Relaxed surfaces of Cs2Sn2Se3 (P213)

Miller indices refer to the conventional cell with roughly a = 10.1 Å. A slab's termination, or an adsorbate's site, needn't be the most stable one. Unless it was free, the lattice is the bulk crystal's, which may come from another functional.

A (100) slab (16 Cs, 24 Se and 16 Sn atoms), relaxed in r2SCAN+rVV10 with the first 32 atoms held:
56
Lattice="10.1258 0 0 0 10.1258 0 0 0 36.0851" pbc="T T F"
Se 7.229 8.291 12.631
Cs 0.273 9.853 12.706
Cs 5.336 5.336 13.253
Se 2.166 6.898 13.329
Sn 3.907 8.97 14.135
Se 5.412 2.166 14.815
Cs 1.796 3.267 14.776
Sn 8.083 2.042 15.022
Se 8.291 4.714 15.146
Se 1.835 9.777 15.876
Sn 2.042 7.105 16
Se 4.714 7.229 16.208
Cs 8.33 8.33 16.246
Sn 6.219 3.907 16.887
Se 7.959 1.835 17.694
Cs 4.79 0.273 17.769
Cs 9.853 4.79 18.316
Se 2.897 3.228 18.392
Sn 1.156 1.156 19.198
Cs 3.267 6.859 19.839
Se 9.777 7.959 19.877
Sn 7.105 8.083 20.085
Se 6.898 5.412 20.209
Se 3.228 0.349 20.939
Sn 3.021 3.021 21.063
Cs 6.859 1.796 21.309
Se 0.349 2.897 21.271
Sn 8.97 6.219 21.95
Se 7.229 8.291 22.756
Cs 0.273 9.853 22.832
Cs 5.336 5.336 23.379
Se 2.166 6.898 23.454
Cs 9.546 4.76 7.882
Se 2.83 3.612 8.398
Sn 1.368 1.357 8.941
Se 9.892 7.727 9.821
Cs 3.342 7.156 9.897
Sn 7.24 8.088 9.924
Se 6.85 5.424 10.08
Se 3.206 0.611 10.773
Se 0.071 2.847 10.912
Sn 2.737 3.29 11.013
Cs 6.604 1.728 11.258
Sn 8.933 6.102 11.837
Sn 3.87 9.087 24.248
Cs 1.541 3.335 24.827
Sn 7.8 1.773 25.072
Se 5.134 2.216 25.173
Se 8.268 4.452 25.312
Se 1.787 9.765 26.005
Sn 2.177 7.101 26.161
Cs 8.405 8.033 26.188
Se 4.829 7.461 26.264
Sn 6.431 3.706 27.144
Se 7.893 1.451 27.687
Cs 4.484 0.303 28.203

A (201) slab (24 Cs, 36 Se and 24 Sn atoms), relaxed in r2SCAN+rVV10 with the first 42 atoms held:
84
Lattice="10.1258 0 0 0 22.642 0 0 0 31.5378" pbc="T T F"
Cs 9.853 22.275 12.495
Se 5.412 7.91 12.718
Cs 5.336 11.443 12.739
Sn 8.083 7.706 12.849
Se 3.228 17.13 12.855
Cs 1.796 8.911 13.176
Se 2.166 12.806 13.505
Se 7.229 14.364 13.504
Cs 6.859 18.259 13.834
Se 8.291 10.04 14.154
Sn 3.021 19.464 14.161
Cs 0.273 15.727 14.27
Se 0.349 19.261 14.291
Cs 4.79 4.895 14.515
Se 6.898 21.985 14.466
Cs 3.267 0.803 14.782
Se 7.959 6.326 15.145
Sn 3.907 14.299 15.154
Se 9.777 1.77 15.309
Sn 6.219 8.54 15.351
Sn 7.105 1.788 15.55
Sn 2.042 11.797 15.988
Sn 1.156 5.045 16.187
Se 4.714 11.815 16.229
Se 2.897 7.26 16.393
Sn 8.97 21.928 16.384
Cs 8.33 12.782 16.755
Cs 9.853 8.69 17.023
Se 1.835 14.242 17.071
Se 5.412 16.966 17.247
Cs 5.336 20.5 17.268
Se 3.228 3.545 17.384
Sn 8.083 16.763 17.377
Cs 1.796 17.968 17.704
Se 7.229 0.779 18.032
Se 2.166 21.863 18.034
Cs 6.859 4.674 18.362
Sn 3.021 5.879 18.689
Se 8.291 19.097 18.683
Cs 0.273 2.142 18.799
Se 0.349 5.676 18.819
Cs 4.79 13.952 19.043
Cs 5.604 2.829 7.966
Sn 7.747 21.482 8.443
Se 5.092 21.975 8.435
Cs 1.566 0.081 8.832
Se 2.157 3.632 8.985
Cs 4.668 18.631 9.628
Se 8.189 1.158 9.769
Se 6.55 13.395 9.883
Sn 3.647 5.47 10.447
Cs 2.947 14.418 10.534
Se 9.657 15.517 10.751
Se 7.538 20.176 10.787
Sn 6.018 22.493 11.023
Sn 6.999 15.686 11.101
Se 5.005 3.259 11.439
Sn 2.358 2.771 11.474
Sn 8.719 13.066 11.551
Sn 1.142 18.603 11.733
Se 2.914 20.821 11.859
Cs 8.62 3.851 12.329
Se 1.85 5.239 12.452
Se 6.912 8.346 19.086
Cs 3.557 9.734 19.208
Se 7.977 15.406 19.678
Sn 6.205 17.624 19.805
Sn 3.656 0.519 19.987
Se 10.068 10.326 20.099
Sn 7.421 10.814 20.064
Sn 1.936 20.541 20.436
Sn 0.955 13.734 20.515
Se 2.475 16.051 20.751
Se 4.594 20.71 20.787
Cs 8.009 21.809 21.003
Sn 8.71 8.115 21.09
Se 1.487 0.19 21.655
Se 3.126 12.428 21.769
Cs 9.731 17.596 21.91
Se 7.22 9.954 22.553
Cs 6.629 13.504 22.706
Se 0.029 14.252 23.103
Sn 2.685 14.745 23.095
Cs 0.541 10.756 23.572

A (110) slab (16 Cs, 24 Se and 16 Sn atoms), relaxed in r2SCAN+rVV10 with the first 22 atoms held:
56
Lattice="10.1258 0 0 0 14.32 0 0 0 30.7228" pbc="T T F"
Se 2.897 9.196 12.521
Cs 0.273 3.58 13.185
Sn 3.907 1.946 13.571
Cs 6.859 6.12 13.571
Cs 9.853 10.354 13.571
Sn 2.042 13.628 13.571
Se 4.714 13.569 13.806
Se 0.349 6.926 14.322
Sn 3.021 7.16 14.263
Cs 8.33 0 14.611
Se 1.835 1.285 15.373
Se 6.898 9.455 15.35
Cs 3.267 10.74 16.112
Se 5.412 3.814 16.401
Sn 8.083 3.58 16.46
Se 9.777 11.491 16.917
Cs 4.79 0.386 17.151
Cs 1.796 4.62 17.151
Sn 8.97 8.794 17.151
Sn 7.105 11.432 17.151
Cs 5.336 7.16 17.538
Se 7.959 1.544 18.202
Se 6.676 2.894 8.206
Cs 3.04 3.505 9.247
Sn 7.792 10.713 9.407
Se 5.116 11.061 9.541
Cs 4.644 7.665 9.655
Sn 8.773 2.017 9.754
Se 9.772 4.553 9.782
Sn 7.107 4.673 10.108
Cs 5.47 0.125 10.216
Cs 1.582 11.875 10.187
Se 7.643 8.713 11.208
Se 8.174 12.514 11.396
Se 2.19 1.016 11.52
Sn 1.103 7.16 11.672
Se 7.235 2.667 11.986
Se 3.218 5.435 12.214
Sn 6.046 10.785 12.163
Se 8.281 5.305 18.509
Sn 0.983 14.275 18.56
Se 2.172 8.073 18.737
Sn 6.166 3.58 19.051
Se 7.253 9.724 19.202
Se 3.111 12.546 19.327
Se 2.58 2.027 19.515
Cs 0.408 10.615 20.507
Cs 6.645 13.186 20.535
Sn 2.044 6.067 20.615
Se 4.71 6.187 20.941
Sn 3.71 8.723 20.969
Cs 9.707 3.075 21.068
Se 0.053 13.999 21.182
Sn 2.729 0.027 21.316
Cs 8.103 7.235 21.475
Se 1.613 7.846 22.516

A (111) slab (16 Cs, 24 Se and 16 Sn atoms), relaxed in r2SCAN+rVV10 with the first 25 atoms held:
56
Lattice="14.32 0 0 7.16 12.4015 0 0 0 27.1077" pbc="T T F"
Sn 0 0 11.42
Sn 5.214 1.123 11.367
Sn 10.74 3.954 11.367
Sn 5.526 7.324 11.367
Se 12.776 5.892 11.642
Se 17.149 8.118 11.642
Se 13.035 10.793 11.642
Se 7.911 1.647 12.024
Se 4.631 4.727 12.024
Se 8.939 6.028 12.024
Cs 15.36 3.533 13.072
Cs 9.7 9.734 13.072
Cs 17.9 11.535 13.072
Sn 14.32 8.268 14.036
Se 3.346 0.718 14.546
Se 12.025 2.538 14.546
Se 6.109 9.145 14.546
Cs 7.16 4.134 14.77
Cs 11.126 5.978 14.8
Cs 17.9 6.647 14.8
Cs 13.934 12.178 14.8
Cs 0 0 15.431
Se 14.554 6.052 15.772
Se 12.284 9.172 15.772
Se 16.121 9.578 15.772
Sn 0 0 8.304
Se 6.063 0.83 8.747
Cs 13.951 3.93 8.712
Se 10.57 4.836 8.747
Se 4.847 6.736 8.747
Cs 18.262 10.117 8.712
Cs 10.748 10.757 8.712
Cs 7.16 4.134 9.323
Cs 14.32 8.268 9.713
Se 12.309 0.924 9.89
Se 1.806 1.28 9.89
Se 7.366 10.198 9.89
Sn 17.243 5.759 10.261
Sn 10.686 6.99 10.261
Sn 15.031 12.054 10.261
Sn 9.961 1.704 15.994
Sn 3.655 2.923 15.994
Sn 7.864 7.775 15.994
Sn 3.565 0.041 17.286
Sn 12.502 3.066 17.286
Sn 14.32 8.268 17.261
Sn 5.414 9.294 17.286
Se 5.637 1.879 17.467
Se 9.874 3.942 17.467
Se 5.969 6.58 17.467
Se 11.6 0.543 17.757
Se 1.83 2.085 17.757
Se 8.05 9.774 17.757
Cs 17.056 5.41 18.614
Cs 10.477 7.327 18.614
Cs 15.427 12.066 18.614

A (210) slab (24 Cs, 36 Se and 24 Sn atoms), relaxed in r2SCAN+rVV10 with the first 36 atoms held:
84
Lattice="10.1258 0 0 0 22.642 0 0 0 30.8991" pbc="T T F"
Se 0.349 2.937 12.691
Sn 3.021 3.178 12.709
Se 2.166 11.829 12.718
Cs 9.853 6.426 13.063
Cs 4.79 18.48 13.308
Se 7.229 13.077 13.652
Sn 8.083 21.729 13.661
Se 5.412 21.97 13.679
Sn 2.042 9.533 14.099
Se 4.714 9.403 14.302
Se 6.898 5.011 14.466
Cs 1.796 22.496 14.646
Sn 1.156 17.597 14.736
Se 7.959 19.246 14.67
Se 3.228 15.679 14.793
Sn 3.907 12.035 14.933
Cs 0.273 13.707 15.083
Cs 8.33 9.86 15.304
Cs 3.267 5.989 15.595
Cs 5.336 2.142 15.816
Sn 8.97 3.815 15.966
Se 8.291 0.17 16.106
Se 2.897 19.245 16.229
Sn 6.219 20.895 16.163
Cs 6.859 15.995 16.253
Se 1.835 10.838 16.433
Se 9.777 6.447 16.597
Sn 7.105 6.317 16.8
Se 2.166 2.773 17.247
Se 0.349 16.522 17.22
Sn 3.021 16.763 17.238
Cs 9.853 20.011 17.592
Cs 4.79 9.423 17.836
Se 7.229 4.02 18.181
Sn 8.083 12.672 18.19
Se 5.412 12.913 18.208
Se 2.557 20.944 8.074
Cs 4.672 4.879 8.423
Sn 7.737 7.982 9.18
Se 5.061 8.229 9.392
Sn 2.225 18.683 9.377
Se 4.867 18.438 9.806
Cs 0.308 0.082 10.084
Se 6.796 14.44 10.089
Se 3.241 2.107 10.295
Sn 1.159 3.939 10.276
Se 7.619 5.513 10.287
Cs 1.504 9.033 10.309
Sn 4.117 21.061 10.267
Cs 8.569 18.6 10.857
Cs 5.378 11.297 11.118
Cs 3.161 15.265 11.153
Sn 8.833 13.118 11.34
Se 2.856 5.648 11.566
Se 8.086 9.076 11.633
Sn 5.981 7.193 11.812
Se 1.936 20.101 11.757
Cs 6.816 2.458 11.946
Se 9.781 15.545 12.148
Sn 7.076 15.488 12.479
Sn 2.014 0.362 18.42
Se 4.718 0.304 18.751
Cs 1.753 13.391 18.953
Sn 0.918 8.656 19.087
Se 6.999 18.39 19.142
Se 3.023 6.774 19.266
Se 7.919 10.201 19.333
Sn 3.77 2.731 19.559
Cs 8.224 0.584 19.746
Cs 0.315 4.552 19.782
Cs 3.506 19.891 20.042
Cs 6.567 6.816 20.59
Se 2.556 10.336 20.612
Sn 6.222 11.91 20.623
Se 8.304 13.742 20.604
Sn 9.18 17.431 20.632
Se 1.733 1.409 20.811
Cs 5.371 15.768 20.816
Se 9.93 20.054 21.093
Se 10.124 7.621 21.507
Sn 7.288 19.809 21.522
Sn 2.674 7.867 21.719
Cs 9.735 10.971 22.476
Se 7.62 17.547 22.825
